Relaxed structures: P42/mnm RuO2(100) on P63/mmc ZrNi3(10-10)

5 cells of RuO2(100) on 3 of ZrNi3(10-10), with [010] along [0001]; the film is strained by +1.2% and −4.6% in the plane and +2.7% along its normal. The learned potential PET-MAD placed the film on the substrate, for up to three pairs of terminations. DFT then relaxed up to 6 Å on each side of the interface, with the rest of the substrate held and the rest of the film rigid, and the same atoms of each slab alone.

The interface (54 Ni, 60 O, 30 Ru and 18 Zr atoms), relaxed in r2SCAN+rVV10:
162
Lattice="4.2634 0 0 0 15.7448 0 0 0 40.32" pbc="T T F"
Zr 1.069 2.626 7.055
Zr 1.069 7.874 7.055
Zr 1.069 13.122 7.055
Ni 1.065 0 7.219
Ni 1.065 5.248 7.219
Ni 1.065 10.497 7.219
Ni 3.2 1.2 7.77
Ni 3.198 4.05 7.771
Ni 3.2 6.449 7.77
Ni 3.198 9.299 7.771
Ni 3.2 11.697 7.77
Ni 3.198 14.547 7.771
Ni 1.068 1.252 9.239
Ni 1.068 3.999 9.239
Ni 1.068 6.501 9.239
Ni 1.068 9.247 9.239
Ni 1.068 11.749 9.239
Ni 1.068 14.496 9.239
Ni 3.198 0.001 9.943
Ni 3.198 5.249 9.943
Ni 3.198 10.498 9.943
Zr 3.199 2.626 9.969
Zr 3.199 7.874 9.969
Zr 3.199 13.122 9.969
Zr 1.066 0 11.549
Zr 1.066 5.248 11.549
Zr 1.066 10.497 11.549
Ni 1.066 2.625 11.626
Ni 1.066 7.873 11.626
Ni 1.066 13.122 11.626
Ni 3.198 1.4 12.332
Ni 3.198 3.848 12.332
Ni 3.198 6.648 12.332
Ni 3.198 9.097 12.332
Ni 3.198 11.896 12.332
Ni 3.198 14.345 12.332
Ni 1.066 1.4 13.745
Ni 1.066 3.848 13.745
Ni 1.066 6.648 13.745
Ni 1.066 9.097 13.745
Ni 1.066 11.896 13.745
Ni 1.066 14.345 13.745
Ni 3.19 2.622 14.443
Ni 3.19 7.874 14.442
Ni 3.203 13.12 14.447
Zr 3.203 0.004 14.554
Zr 3.185 5.248 14.572
Zr 3.203 10.492 14.554
Zr 1.045 2.633 16.066
Ni 1.017 5.248 16.136
Zr 1.045 7.862 16.065
Zr 1.078 13.12 16.094
Ni 1.069 10.505 16.172
Ni 1.069 15.735 16.172
Ni 3.187 1.247 16.865
Ni 3.145 4.001 16.917
Ni 3.145 6.495 16.917
Ni 3.187 9.248 16.865
Ni 3.216 11.732 16.858
Ni 3.216 14.507 16.858
Ni 1.073 1.186 18.221
Ni 0.985 4.061 18.217
Ni 0.985 6.435 18.216
Ni 1.073 9.308 18.221
Ni 1.242 11.732 18.342
Ni 1.242 14.507 18.342
Ni 3.247 0.029 18.916
Ni 3.247 10.464 18.916
Ni 2.979 5.247 19.015
Zr 3.454 13.119 19.203
Zr 3.017 2.499 19.407
Zr 3.016 7.995 19.408
O 0.726 2.27 19.863
O 0.726 8.222 19.861
O 0.257 11.456 19.995
O 0.257 14.782 19.995
O 0.128 5.245 20.161
Ru 1.464 0.518 20.804
Ru 1.464 9.974 20.804
Ru 1.319 13.119 20.824
Ru 1.442 3.963 20.871
Ru 1.441 6.528 20.871
O 2.528 2.21 21.48
O 2.527 8.282 21.48
O 2.286 11.552 21.647
O 2.286 14.685 21.647
O 2.361 5.246 21.954
O 0.231 0.556 22.339
O 0.231 9.936 22.339
O 0.182 13.118 22.412
O 0.27 3.669 22.454
O 0.27 6.823 22.454
Ru 3.648 2.104 23.194
Ru 3.648 8.388 23.194
Ru 3.57 11.531 23.152
Ru 3.57 14.706 23.152
Ru 3.664 5.246 23.297
O 2.709 0.545 23.995
O 2.709 9.947 23.995
O 2.695 13.118 24.009
O 2.768 3.649 24.086
O 2.768 6.843 24.086
O 0.575 11.537 24.613
O 0.575 14.7 24.613
O 0.605 2.086 24.652
O 0.643 5.246 24.681
O 0.605 8.406 24.652
Ru 1.452 0.519 25.478
Ru 1.467 3.66 25.508
Ru 1.467 6.833 25.507
Ru 1.452 9.974 25.478
Ru 1.44 13.119 25.472
O 2.299 2.096 26.365
O 2.299 5.245 26.365
O 2.299 8.394 26.365
O 2.299 11.543 26.365
O 2.299 14.692 26.365
O 0.165 0.526 26.896
O 0.165 3.675 26.896
O 0.165 6.824 26.896
O 0.165 9.973 26.896
O 0.165 13.122 26.896
Ru 3.604 2.089 27.779
Ru 3.604 5.238 27.779
Ru 3.604 8.387 27.779
Ru 3.604 11.536 27.779
Ru 3.604 14.685 27.779
O 2.758 0.515 28.632
O 2.758 3.664 28.632
O 2.758 6.813 28.632
O 2.758 9.962 28.632
O 2.758 13.111 28.632
O 0.628 2.092 29.222
O 0.628 5.241 29.222
O 0.628 8.39 29.222
O 0.628 11.539 29.222
O 0.628 14.688 29.222
Ru 1.486 0.518 30.083
Ru 1.486 3.667 30.083
Ru 1.486 6.816 30.083
Ru 1.486 9.965 30.083
Ru 1.486 13.114 30.083
O 2.352 2.092 30.927
O 2.352 5.241 30.927
O 2.352 8.39 30.927
O 2.352 11.538 30.927
O 2.352 14.688 30.927
O 0.234 0.516 31.546
O 0.234 3.664 31.546
O 0.234 6.814 31.546
O 0.234 9.963 31.546
O 0.234 13.111 31.546
Ru 3.539 2.087 32.386
Ru 3.539 5.236 32.386
Ru 3.539 8.385 32.386
Ru 3.539 11.534 32.386
Ru 3.539 14.683 32.386
O 2.94 0.513 33.274
O 2.94 3.662 33.274
O 2.94 6.811 33.274
O 2.94 9.96 33.274
O 2.94 13.109 33.274

The strained slab of P42/mnm RuO2(100) alone (60 O and 30 Ru atoms), relaxed in r2SCAN+rVV10:
90
Lattice="4.2634 0 0 0 15.7448 0 0 0 26.88" pbc="T T F"
O 0.807 2.097 6.773
O 0.807 5.246 6.773
O 0.807 8.395 6.774
O 0.807 11.544 6.773
O 0.807 14.693 6.773
Ru 1.367 0.522 7.691
Ru 1.367 3.671 7.691
Ru 1.367 6.82 7.691
Ru 1.367 9.969 7.691
Ru 1.367 13.118 7.691
O 2.325 2.097 8.536
O 2.325 5.246 8.536
O 2.325 8.395 8.536
O 2.325 11.544 8.536
O 2.325 14.693 8.536
O 0.179 0.522 9.156
O 0.179 3.671 9.156
O 0.179 6.82 9.157
O 0.179 9.969 9.156
O 0.179 13.118 9.156
Ru 3.581 2.097 9.992
Ru 3.581 5.246 9.992
Ru 3.581 8.395 9.992
Ru 3.581 11.544 9.992
Ru 3.581 14.693 9.992
O 2.71 0.522 10.844
O 2.71 3.671 10.844
O 2.71 6.82 10.844
O 2.71 9.969 10.844
O 2.71 13.118 10.844
O 0.577 2.097 11.442
O 0.577 5.246 11.442
O 0.577 8.395 11.442
O 0.577 11.544 11.442
O 0.577 14.693 11.442
Ru 1.426 0.523 12.298
Ru 1.426 3.672 12.298
Ru 1.426 6.821 12.298
Ru 1.426 9.97 12.298
Ru 1.426 13.119 12.298
O 2.27 2.097 13.171
O 2.27 5.246 13.171
O 2.27 8.395 13.171
O 2.27 11.544 13.171
O 2.27 14.693 13.171
O 0.136 0.526 13.702
O 0.136 3.675 13.702
O 0.136 6.824 13.702
O 0.136 9.973 13.702
O 0.136 13.122 13.702
Ru 3.575 2.09 14.585
Ru 3.575 5.238 14.585
Ru 3.575 8.387 14.585
Ru 3.575 11.536 14.585
Ru 3.575 14.685 14.585
O 2.729 0.516 15.438
O 2.729 3.665 15.438
O 2.729 6.814 15.438
O 2.729 9.963 15.438
O 2.729 13.111 15.438
O 0.599 2.092 16.029
O 0.599 5.241 16.029
O 0.599 8.39 16.029
O 0.599 11.539 16.029
O 0.599 14.688 16.029
Ru 1.456 0.518 16.889
Ru 1.456 3.667 16.889
Ru 1.456 6.816 16.889
Ru 1.456 9.965 16.889
Ru 1.456 13.114 16.889
O 2.322 2.092 17.733
O 2.322 5.241 17.733
O 2.322 8.39 17.733
O 2.322 11.539 17.733
O 2.322 14.688 17.733
O 0.204 0.516 18.352
O 0.204 3.665 18.352
O 0.204 6.814 18.352
O 0.204 9.963 18.352
O 0.204 13.112 18.352
Ru 3.509 2.087 19.192
Ru 3.509 5.236 19.192
Ru 3.509 8.385 19.192
Ru 3.509 11.534 19.192
Ru 3.509 14.683 19.192
O 2.911 0.513 20.08
O 2.911 3.662 20.08
O 2.911 6.811 20.08
O 2.911 9.96 20.08
O 2.911 13.109 20.08

The interface (54 Ni, 60 O, 30 Ru and 18 Zr atoms), relaxed in r2SCAN+rVV10:
162
Lattice="4.2634 0 0 0 15.7448 0 0 0 40.32" pbc="T T F"
Ni 1.067 1.227 7.011
Ni 1.065 4.02 7.012
Ni 1.067 6.475 7.011
Ni 1.065 9.268 7.012
Ni 1.067 11.723 7.011
Ni 1.065 14.516 7.012
Ni 3.196 0 7.62
Ni 3.196 5.249 7.62
Ni 3.196 10.497 7.62
Zr 3.199 2.625 7.716
Zr 3.199 7.873 7.716
Zr 3.199 13.121 7.716
Zr 1.065 0 9.209
Zr 1.065 5.248 9.209
Zr 1.065 10.497 9.209
Ni 1.066 2.625 9.341
Ni 1.066 7.873 9.341
Ni 1.066 13.121 9.341
Ni 3.197 1.412 10.043
Ni 3.197 3.836 10.043
Ni 3.197 6.66 10.043
Ni 3.197 9.085 10.043
Ni 3.197 11.909 10.043
Ni 3.197 14.333 10.043
Ni 1.066 1.402 11.455
Ni 1.065 3.847 11.456
Ni 1.066 6.651 11.455
Ni 1.065 9.096 11.456
Ni 1.066 11.899 11.455
Ni 1.065 14.344 11.456
Ni 3.198 2.624 12.158
Ni 3.198 7.872 12.158
Ni 3.198 13.121 12.158
Zr 3.198 0 12.259
Zr 3.198 5.248 12.259
Zr 3.198 10.497 12.259
Zr 1.066 2.624 13.774
Zr 1.066 7.872 13.774
Zr 1.066 13.121 13.774
Ni 1.066 0 13.876
Ni 1.066 5.248 13.876
Ni 1.066 10.497 13.876
Ni 3.19 1.214 14.593
Ni 3.19 4.034 14.593
Ni 3.196 6.465 14.58
Ni 3.205 9.27 14.555
Ni 3.205 11.723 14.555
Ni 3.195 14.529 14.581
Ni 1.036 1.21 16.019
Ni 1.038 4.04 16.018
Ni 1.056 6.473 15.994
Ni 1.091 9.263 15.981
Ni 1.091 11.731 15.98
Ni 1.053 14.523 15.994
Ni 3.272 10.497 16.632
Ni 3.16 5.269 16.722
Ni 3.153 15.727 16.726
Zr 3.171 2.626 16.816
Zr 3.191 7.885 16.777
Zr 3.191 13.11 16.775
Ni 1.149 2.622 18.334
Zr 1.186 10.5 18.275
Zr 0.998 5.252 18.407
Ni 1.083 7.915 18.393
Ni 1.088 13.081 18.385
Zr 0.986 15.734 18.411
Ni 3.149 6.752 19.104
Ni 3.197 9.221 19.133
Ni 3.194 11.778 19.138
Ni 3.14 14.245 19.104
Ni 3.078 1.374 19.175
Ni 3.082 3.878 19.176
O 0.482 13.855 20.034
O 0.411 1.078 20.143
O 0.468 7.195 20.056
O 0.184 10.518 20.064
O 0.401 4.22 20.153
Ru 1.49 2.652 20.889
Ru 1.346 8.896 20.904
Ru 1.348 12.148 20.899
Ru 1.513 5.745 20.992
Ru 1.521 15.304 20.988
O 2.329 7.394 21.721
O 2.214 10.522 21.7
O 2.333 13.651 21.714
O 2.372 1.111 21.772
O 2.368 4.195 21.773
O 0.232 2.652 22.411
O 0.169 5.808 22.41
O 0.13 8.966 22.409
O 0.132 12.078 22.406
O 0.172 15.238 22.405
Ru 3.598 1.085 23.231
Ru 3.595 4.216 23.231
Ru 3.551 7.381 23.218
Ru 3.504 10.523 23.18
Ru 3.554 13.665 23.213
O 2.729 2.65 24.097
O 2.695 5.796 24.077
O 2.657 8.947 24.057
O 2.658 12.101 24.056
O 2.696 15.25 24.075
O 0.531 10.524 24.646
O 0.589 1.075 24.674
O 0.588 4.226 24.675
O 0.556 7.373 24.665
O 0.557 13.674 24.664
Ru 1.429 2.651 25.527
Ru 1.42 5.802 25.521
Ru 1.402 8.953 25.514
Ru 1.402 12.095 25.513
Ru 1.421 15.245 25.52
O 2.255 1.076 26.393
O 2.255 4.225 26.393
O 2.255 7.374 26.393
O 2.255 10.523 26.393
O 2.255 13.672 26.393
O 0.12 2.654 26.925
O 0.12 5.803 26.925
O 0.12 8.952 26.925
O 0.12 12.101 26.925
O 0.12 15.25 26.925
Ru 3.56 1.069 27.808
Ru 3.56 4.218 27.808
Ru 3.56 7.367 27.808
Ru 3.56 10.516 27.808
Ru 3.56 13.665 27.808
O 2.713 2.644 28.66
O 2.713 5.793 28.66
O 2.713 8.942 28.66
O 2.713 12.091 28.66
O 2.713 15.24 28.66
O 0.583 1.072 29.251
O 0.583 4.22 29.251
O 0.583 7.369 29.251
O 0.583 10.518 29.251
O 0.583 13.667 29.251
Ru 1.441 2.646 30.112
Ru 1.441 5.795 30.112
Ru 1.441 8.944 30.112
Ru 1.441 12.093 30.112
Ru 1.441 15.242 30.112
O 2.306 1.071 30.956
O 2.306 4.22 30.956
O 2.306 7.369 30.956
O 2.306 10.518 30.956
O 2.306 13.667 30.956
O 0.189 2.644 31.574
O 0.189 5.793 31.574
O 0.189 8.942 31.574
O 0.189 12.091 31.574
O 0.189 15.24 31.574
Ru 3.494 1.067 32.414
Ru 3.494 4.216 32.414
Ru 3.494 7.364 32.414
Ru 3.494 10.513 32.414
Ru 3.494 13.662 32.414
O 2.895 2.641 33.303
O 2.895 5.79 33.303
O 2.895 8.939 33.303
O 2.895 12.088 33.303
O 2.895 15.237 33.303
